Relaxed point defects in YNbO4 (C2/c)

Each is one defect in a periodic cell, named by the atoms that it adds and removes. Nearby atoms may have rearranged, and its site needn't be the most stable one. Unless it was free, the lattice is the bulk crystal's, which may come from another functional.

One interstitial Ar atom (ArNb10O40Y10), loosely relaxed in r2SCAN:
61
Lattice="7.2411 5.4922 3.7761 7.2411 -5.4922 3.7761 3.2286 5.4922 -7.6013" pbc="T T T"
O 4.052 5.138 -6.466
O 5.682 3.095 -5.065
O 6.125 5.777 -4.902
Y 7.807 4.049 -4.771
Nb 4.243 4.259 -4.759
O 2.768 3.157 -4.454
O 7.528 2.302 -3.223
O 11.06 7.801 -3.193
O 11.429 5.101 -3.029
Nb 6.077 1.183 -2.931
Y 9.628 1.435 -2.894
Nb 9.628 6.605 -2.892
O 7.797 5.112 -2.744
O 4.639 2.347 -2.57
O 11.725 2.311 -2.574
O 8.191 7.802 -2.591
O 9.383 3.164 -1.382
O 6.25 0.407 -1.174
O 9.808 5.832 -1.123
Y 7.914 -1.428 -1.04
Y 4.408 3.978 -0.976
Y 11.446 4.047 -1.009
Nb 15.014 4.253 -1.034
O 9.47 0.32 -0.896
Nb 7.964 4.327 -0.912
O 13.109 5.778 -0.877
O 2.54 0.418 -0.773
O 6.492 5.825 -0.752
O 13.574 3.089 -0.727
O 6.486 3.178 -0.652
O 11.179 2.257 0.396
O 4.159 2.352 0.62
O 15.185 5.135 0.676
O 11.598 -0.38 0.766
O 4.624 -0.285 0.801
Nb 9.692 1.164 0.797
Y 13.417 1.391 0.831
Y 6.247 1.426 0.91
O 8.289 5.11 0.853
Y 9.792 6.924 0.912
O 7.749 -0.388 0.968
Nb 2.714 1.198 0.978
O 11.403 5.202 1.028
O 8.332 2.386 1.149
O 13.074 3.319 2.365
O 9.559 -2.305 2.473
O 6.025 3.157 2.49
O 9.489 0.35 2.6
Nb 8.07 -1.174 2.736
Ar 11.617 1.339 2.78
Nb 11.638 4.466 2.803
O 6.207 0.335 2.946
Y 8.115 4.066 2.855
O 6.637 -2.345 3.171
O 10.196 3.331 3.239
O 14.953 2.386 4.441
O 11.635 -0.376 4.832
Nb 13.578 1.183 4.801
Y 9.849 1.383 4.765
O 12.08 2.267 5.165
O 13.777 0.31 6.484

One interstitial Ar atom (ArNb10O40Y10, charge +2), loosely relaxed in r2SCAN:
61
Lattice="7.2411 5.4922 3.7761 7.2411 -5.4922 3.7761 3.2286 5.4922 -7.6013" pbc="T T T"
O 4.09 5.236 -6.488
O 5.632 3.17 -5.044
O 6.067 5.835 -4.834
Y 7.746 4.101 -4.719
Nb 4.171 4.284 -4.75
O 2.747 3.128 -4.433
O 7.486 2.326 -3.182
O 11.019 7.906 -3.166
O 11.455 5.209 -3.019
Nb 6.029 1.218 -2.86
Nb 9.598 6.724 -2.857
Y 9.559 1.451 -2.83
O 7.674 5.081 -2.653
O 4.573 2.324 -2.494
O 11.613 2.373 -2.456
O 8.09 7.767 -2.512
O 9.281 3.132 -1.261
O 6.282 0.275 -1.169
Nb 15.326 4.567 -1.131
O 9.755 5.863 -1.11
Y 7.931 -1.425 -0.951
Y 4.31 4.095 -0.978
Y 11.189 4.185 -1.024
Nb 7.834 4.279 -0.884
O 9.571 0.302 -0.808
O 13.126 5.843 -0.818
O 2.507 0.394 -0.735
O 6.053 5.767 -0.737
O 6.404 3.113 -0.623
Ar 13.39 3.521 0.19
O 4.181 2.343 0.544
O 11.222 2.259 0.589
O 15.368 5.147 0.718
O 11.625 -0.422 0.789
O 4.572 -0.279 0.83
O 8.142 5.153 0.806
Nb 9.755 1.172 0.929
Y 6.296 1.371 0.938
Y 9.747 6.904 0.984
O 7.859 -0.338 1.099
Y 13.265 1.143 1.083
Nb 2.522 1.159 1.064
O 11.368 5.11 1.126
O 8.337 2.352 1.251
O 6.11 3.247 2.44
O 9.493 -2.327 2.581
O 9.947 0.35 2.68
Nb 8.055 -1.162 2.848
O 13.013 3.029 2.751
Y 8.185 4.105 2.83
Nb 11.621 4.331 2.9
O 6.142 0.393 3.02
O 6.612 -2.302 3.187
O 10.177 3.176 3.197
O 14.955 2.388 4.436
Nb 13.418 1.374 4.64
Y 9.874 1.455 4.746
O 11.607 -0.176 4.796
O 11.958 2.403 5.13
O 10.905 -2.653 5.596
O 13.63 0.424 6.386

One interstitial Ar atom (ArNb10O40Y10, charge +4), loosely relaxed in r2SCAN:
61
Lattice="7.2411 5.4922 3.7761 7.2411 -5.4922 3.7761 3.2286 5.4922 -7.6013" pbc="T T T"
O 4.05 5.043 -6.507
O 5.676 3.039 -4.916
O 6.083 5.713 -4.938
Nb 4.233 4.298 -4.752
Y 7.785 4.069 -4.634
O 2.822 3.089 -4.354
O 7.778 2.238 -3.292
O 11.478 5.133 -3.051
O 11.028 7.804 -3.144
Y 9.787 1.326 -2.955
Nb 6.46 0.993 -2.915
Nb 9.62 6.619 -2.844
O 11.78 2.28 -2.672
O 7.671 5.067 -2.634
O 8.179 7.775 -2.572
O 5.377 2.843 -2.455
O 4.55 1.795 -2.34
O 9.441 3.078 -1.389
O 6.422 0.325 -1.156
Y 11.544 3.88 -1.224
O 9.758 5.715 -1.084
Y 7.997 -1.441 -1.016
Nb 15.052 4.142 -1.034
Nb 8.059 4.222 -0.983
O 9.605 0.267 -0.883
Y 4.234 4.203 -0.865
O 2.292 0.419 -0.82
O 6.429 3.113 -0.752
O 13.595 3.025 -0.748
O 12.975 5.681 -0.711
O 11.222 2.232 0.485
O 4.153 2.307 0.544
O 15.2 5.08 0.693
O 7.97 5.177 0.741
O 4.605 -0.354 0.82
O 11.57 -0.353 0.774
Nb 2.748 1.1 0.886
Nb 9.763 1.14 0.854
Y 13.298 1.341 0.851
Y 6.252 1.371 0.893
Y 9.477 7.01 0.919
O 7.864 -0.314 1.03
O 8.339 2.432 1.034
Ar 11.048 4.759 1.23
O 13.124 3.161 2.301
O 9.51 -2.264 2.382
O 6.037 3.058 2.446
O 9.886 0.393 2.664
Nb 8.04 -1.148 2.765
Y 8.077 4.011 2.824
O 6.174 0.302 3.014
O 13.119 0.342 2.966
O 6.665 -2.37 3.067
O 10.086 3.033 3.205
Nb 11.807 3.61 3.505
O 14.74 2.35 4.33
Nb 13.497 0.983 4.693
Y 9.788 1.325 4.821
O 11.536 -0.321 4.95
O 11.994 2.355 4.97
O 13.641 0.206 6.445

One interstitial Ar atom (ArNb10O40Y10, charge -2, atomic moments summing to 1.8 μB), loosely relaxed in r2SCAN:
61
Lattice="7.2411 5.4922 3.7761 7.2411 -5.4922 3.7761 3.2286 5.4922 -7.6013" pbc="T T T"
O 4.043 5.128 -6.474
O 5.644 3.145 -5.085
O 6.126 5.83 -4.937
Y 7.723 4.065 -4.78
Nb 4.22 4.304 -4.748
O 2.728 3.235 -4.354
O 9.678 3.235 -4.134
O 11.143 7.778 -3.295
O 8.334 7.967 -3.253
O 7.455 2.343 -3.186
O 11.513 5.066 -3.199
O 4.483 5.157 -3.037
Nb 9.729 6.488 -3.009
Nb 6.026 1.182 -2.92
Y 9.573 1.399 -2.856
O 7.727 5.174 -2.714
O 11.676 2.294 -2.611
O 4.596 2.341 -2.509
O 9.376 3.135 -1.295
O 9.948 5.782 -1.167
O 6.238 0.379 -1.125
Y 11.46 4.083 -1.056
Y 7.938 -1.167 -1.01
Nb 7.935 4.284 -0.974
Nb 15.16 4.03 -0.86
Y 4.427 4.114 -0.877
Ar 7.926 7.226 -0.938
O 2.488 0.336 -0.776
O 9.616 0.376 -0.828
O 12.926 5.909 -0.846
O 6.495 3.138 -0.675
O 13.447 3.151 -0.735
O 11.266 2.344 0.577
O 4.174 2.303 0.652
O 4.571 -0.357 0.755
Y 13.333 1.445 0.825
O 8.111 5.165 0.769
O 15.082 5.202 0.772
Nb 2.696 1.199 0.943
Y 6.279 1.402 0.893
Nb 9.847 1.177 0.959
Y 9.781 6.925 1.026
O 7.979 -0.344 1.055
O 11.374 5.15 1.09
O 8.409 2.319 1.209
O 7.6 -3.081 1.391
O 6.192 3.203 2.138
O 13.146 3.242 2.413
O 9.647 -2.314 2.6
Nb 7.973 -1.435 2.691
O 10.142 0.4 2.663
O 6.2 0.231 2.818
Y 8.122 4.027 2.838
Nb 11.646 4.304 2.802
O 13.14 0.318 3
O 10.225 3.14 3.118
Y 9.936 1.366 4.709
Nb 13.341 1.009 4.89
O 11.611 -0.384 5.013
O 11.982 2.337 5.073
O 13.682 0.187 6.624

One interstitial Ar atom (ArNb10O40Y10, charge -4), loosely relaxed in r2SCAN:
61
Lattice="7.2411 5.4922 3.7761 7.2411 -5.4922 3.7761 3.2286 5.4922 -7.6013" pbc="T T T"
O 4.168 5.265 -6.542
O 5.587 3.173 -4.974
O 6.158 5.868 -4.873
Y 7.691 4.058 -4.756
Nb 3.99 4.513 -4.696
O 2.686 3.192 -4.332
O 7.529 2.364 -3.158
O 11.002 7.853 -3.195
Nb 6.052 1.242 -2.973
O 11.355 5.177 -2.997
Y 9.638 1.479 -2.912
Nb 9.611 6.577 -2.895
O 7.845 5.148 -2.758
O 11.744 2.389 -2.586
O 8.212 7.849 -2.6
O 4.577 2.317 -2.469
O 9.407 3.236 -1.413
O 6.201 0.464 -1.174
Y 7.872 -1.405 -1.063
O 9.386 0.303 -1.054
Nb 15.073 4.321 -1.055
O 9.764 5.867 -1.091
Y 11.477 4.071 -1.008
Y 4.315 3.987 -0.942
Nb 7.957 4.343 -0.893
O 13.084 5.831 -0.922
O 2.588 0.435 -0.825
O 6.528 5.873 -0.799
O 13.611 3.157 -0.72
O 6.455 3.233 -0.642
O 11.275 2.235 0.303
O 4.163 2.337 0.596
O 15.062 5.206 0.677
O 4.643 -0.272 0.836
Nb 9.938 0.95 0.781
O 11.773 -0.338 0.944
Y 6.356 1.476 0.885
Y 13.419 1.455 0.857
O 8.24 5.141 0.879
Y 9.735 6.959 0.914
O 7.772 -0.393 0.958
Nb 2.693 1.185 0.978
O 11.382 5.224 0.972
O 8.425 2.324 1.148
O 13.072 3.395 2.257
O 6.048 3.154 2.42
O 9.482 -2.346 2.47
Nb 8.044 -1.128 2.741
O 9.579 0.237 2.682
Ar 11.616 1.48 2.842
Y 8.137 4.026 2.822
Nb 11.637 4.574 2.801
O 6.226 0.361 2.914
O 6.604 -2.297 3.209
O 10.177 3.409 3.335
O 14.867 2.41 4.392
O 11.677 -0.324 4.791
Nb 13.532 1.136 4.817
Y 9.812 1.571 4.828
O 12.03 2.26 5.291
O 13.747 0.266 6.551

One interstitial Ar atom (ArNb10O40Y10, charge -3, atomic moments summing to 2.7 μB), loosely relaxed in r2SCAN:
61
Lattice="7.2411 5.4922 3.7761 7.2411 -5.4922 3.7761 3.2286 5.4922 -7.6013" pbc="T T T"
O 4.071 5.137 -6.481
O 5.644 3.146 -5.08
O 6.13 5.831 -4.938
Y 7.747 4.049 -4.779
Nb 4.222 4.303 -4.751
O 2.729 3.238 -4.36
O 9.651 3.23 -4.056
O 11.129 7.805 -3.278
O 8.358 7.943 -3.293
O 7.439 2.345 -3.174
O 11.502 5.119 -3.17
O 4.496 5.141 -3.037
Nb 9.758 6.473 -3.036
Nb 6.034 1.165 -2.919
Y 9.569 1.407 -2.849
O 7.753 5.193 -2.725
O 11.684 2.303 -2.611
O 4.602 2.321 -2.506
O 9.366 3.136 -1.283
O 9.933 5.786 -1.164
O 6.216 0.368 -1.107
Y 11.449 4.088 -1.074
Y 7.932 -1.148 -0.978
Nb 7.925 4.296 -0.974
Ar 7.928 7.244 -0.964
Nb 15.169 4.023 -0.859
Y 4.413 4.085 -0.875
O 2.493 0.337 -0.785
O 9.644 0.372 -0.842
O 5.944 5.765 -0.786
O 12.913 5.912 -0.844
O 6.495 3.122 -0.667
O 13.439 3.154 -0.704
O 11.259 2.321 0.557
O 4.177 2.3 0.661
O 4.553 -0.358 0.757
Y 13.33 1.446 0.809
O 8.114 5.185 0.777
O 15.064 5.207 0.797
Nb 2.695 1.201 0.939
Y 6.292 1.402 0.903
O 8.037 -0.292 1.031
Nb 9.829 1.164 0.971
Y 9.773 6.938 1.022
O 11.365 5.141 1.087
O 8.421 2.339 1.231
O 7.507 -3.052 1.363
O 6.209 3.225 2.111
O 13.133 3.234 2.411
O 9.667 -2.337 2.533
Nb 7.935 -1.472 2.687
O 10.196 0.42 2.672
O 6.189 0.21 2.793
Y 8.115 4.045 2.833
Nb 11.641 4.304 2.801
O 10.221 3.146 3.133
Y 9.937 1.358 4.714
Nb 13.342 0.974 4.868
O 11.603 -0.375 4.997
O 11.976 2.309 5.111
O 13.684 0.203 6.641

One interstitial Ar atom (ArNb10O40Y10, charge -1, atomic moments summing to 0.9 μB), loosely relaxed in r2SCAN:
61
Lattice="7.2411 5.4922 3.7761 7.2411 -5.4922 3.7761 3.2286 5.4922 -7.6013" pbc="T T T"
O 4.101 5.152 -6.496
O 5.651 3.127 -5.067
O 6.142 5.797 -4.9
Y 7.801 4.035 -4.78
Nb 4.212 4.3 -4.748
O 2.779 3.142 -4.446
O 7.521 2.309 -3.211
O 11.043 7.794 -3.2
O 11.402 5.091 -3.022
Nb 6.078 1.177 -2.924
Y 9.627 1.425 -2.893
Nb 9.626 6.576 -2.889
O 7.846 5.092 -2.758
O 4.631 2.329 -2.554
O 11.733 2.312 -2.575
O 8.206 7.793 -2.58
O 9.385 3.145 -1.366
O 6.239 0.407 -1.161
O 9.809 5.82 -1.109
Y 7.929 -1.429 -1.027
Y 4.402 3.971 -0.979
Y 11.455 4.037 -1.002
Nb 15.042 4.298 -1.038
O 9.57 0.271 -0.911
Nb 7.961 4.326 -0.904
O 13.106 5.797 -0.881
O 2.544 0.414 -0.794
O 6.535 5.83 -0.81
O 13.603 3.123 -0.716
O 6.478 3.178 -0.653
O 11.224 2.271 0.395
O 4.155 2.332 0.598
O 15.146 5.15 0.712
O 11.642 -0.386 0.783
O 4.615 -0.296 0.797
Nb 9.698 1.183 0.817
Y 13.417 1.408 0.829
Y 6.253 1.43 0.911
O 8.264 5.125 0.864
Y 9.771 6.927 0.909
O 7.764 -0.367 0.955
Nb 2.708 1.18 0.967
O 11.408 5.195 1.024
O 8.309 2.412 1.178
O 13.08 3.319 2.372
O 9.556 -2.299 2.466
O 6.007 3.14 2.486
O 9.469 0.364 2.634
Nb 8.068 -1.161 2.727
Ar 11.632 1.314 2.793
Y 8.095 4.063 2.845
Nb 11.634 4.453 2.798
O 6.214 0.326 2.931
O 6.644 -2.35 3.171
O 10.185 3.322 3.219
O 14.956 2.404 4.402
O 11.614 -0.385 4.812
Nb 13.563 1.182 4.776
Y 9.848 1.412 4.769
O 12.035 2.272 5.196
O 13.691 0.267 6.504

One interstitial Ar atom (ArNb10O40Y10, charge +1, atomic moments summing to 0.9 μB), loosely relaxed in r2SCAN:
61
Lattice="7.2411 5.4922 3.7761 7.2411 -5.4922 3.7761 3.2286 5.4922 -7.6013" pbc="T T T"
O 4.05 5.139 -6.46
O 5.682 3.095 -5.055
O 6.124 5.774 -4.907
Y 7.792 4.058 -4.772
Nb 4.238 4.255 -4.755
O 2.763 3.152 -4.454
O 7.533 2.311 -3.218
O 11.065 7.807 -3.191
O 11.44 5.116 -3.048
Nb 6.082 1.187 -2.928
Y 9.627 1.422 -2.894
Nb 9.627 6.62 -2.892
O 7.798 5.121 -2.736
O 4.64 2.348 -2.569
O 11.721 2.318 -2.574
O 8.186 7.807 -2.59
O 9.393 3.147 -1.369
O 6.253 0.397 -1.174
O 9.814 5.821 -1.134
Y 7.91 -1.431 -1.044
Y 4.407 3.964 -0.976
Y 11.462 4.058 -1.009
Nb 15.017 4.251 -1.033
O 9.467 0.316 -0.896
Nb 7.972 4.311 -0.926
O 13.116 5.775 -0.872
O 2.533 0.407 -0.777
O 6.473 5.833 -0.772
O 13.573 3.09 -0.729
O 6.492 3.176 -0.656
O 11.17 2.268 0.405
O 4.153 2.352 0.618
O 15.195 5.137 0.673
O 11.588 -0.37 0.767
O 4.624 -0.282 0.8
Nb 9.686 1.167 0.784
Y 13.414 1.397 0.811
O 8.261 5.118 0.836
Y 6.237 1.428 0.913
Y 9.795 6.924 0.908
O 7.774 -0.378 0.982
Nb 2.707 1.195 0.974
O 11.401 5.205 1.026
O 8.331 2.387 1.15
O 13.059 3.306 2.361
O 9.551 -2.303 2.473
O 6.025 3.152 2.492
O 9.521 0.362 2.612
Nb 8.058 -1.191 2.742
Ar 11.62 1.327 2.786
Nb 11.634 4.471 2.802
Y 8.116 4.064 2.86
O 6.208 0.327 2.954
O 6.631 -2.356 3.167
O 10.205 3.316 3.239
O 14.944 2.386 4.441
O 11.653 -0.368 4.831
Nb 13.581 1.176 4.807
Y 9.854 1.398 4.79
O 12.089 2.274 5.169
O 13.786 0.31 6.484

One interstitial Ar atom (ArNb10O40Y10, charge +3, atomic moments summing to 0.9 μB), loosely relaxed in r2SCAN:
61
Lattice="7.2411 5.4922 3.7761 7.2411 -5.4922 3.7761 3.2286 5.4922 -7.6013" pbc="T T T"
O 4.025 5.056 -6.489
O 5.706 3.076 -5.032
O 6.109 5.736 -4.955
Nb 4.242 4.283 -4.751
Y 7.799 4.088 -4.632
O 2.808 3.104 -4.358
O 7.736 2.279 -3.264
O 11.496 5.123 -3.051
O 11.032 7.79 -3.141
Nb 6.424 1.024 -2.891
Y 9.756 1.345 -2.922
Nb 9.608 6.62 -2.834
O 11.769 2.286 -2.669
O 5.185 2.775 -2.667
O 7.694 5.102 -2.652
O 8.178 7.797 -2.566
O 4.458 1.627 -2.453
O 9.422 3.084 -1.355
Y 11.528 3.889 -1.222
O 6.452 0.361 -1.14
O 9.79 5.744 -1.084
Y 7.992 -1.424 -1.009
Nb 7.99 4.209 -0.985
Nb 15.041 4.176 -1.014
O 9.588 0.279 -0.864
Y 4.308 4.156 -0.909
O 2.278 0.413 -0.815
O 13.595 3.03 -0.763
O 6.462 3.168 -0.669
O 13.021 5.663 -0.715
O 11.242 2.225 0.477
O 4.163 2.298 0.529
O 15.198 5.102 0.71
O 4.632 -0.348 0.81
O 11.614 -0.343 0.753
Y 13.309 1.353 0.841
O 7.964 5.183 0.755
Nb 2.747 1.115 0.878
Nb 9.784 1.131 0.876
Y 6.284 1.41 0.9
Y 9.445 6.991 0.899
O 7.868 -0.329 1.046
O 8.382 2.388 1.154
Ar 10.978 4.703 1.238
O 13.12 3.192 2.284
O 9.533 -2.284 2.379
O 6.022 3.08 2.47
O 9.933 0.356 2.674
Nb 8.065 -1.169 2.769
O 13.137 0.352 2.947
Y 8.073 4.009 2.852
O 6.186 0.313 3.014
O 6.668 -2.359 3.092
O 10.096 3.03 3.238
Nb 11.82 3.604 3.523
O 14.707 2.352 4.335
Nb 13.498 0.952 4.701
Y 9.806 1.305 4.806
O 11.576 -0.332 4.928
O 12.013 2.342 4.985
O 13.638 0.222 6.472
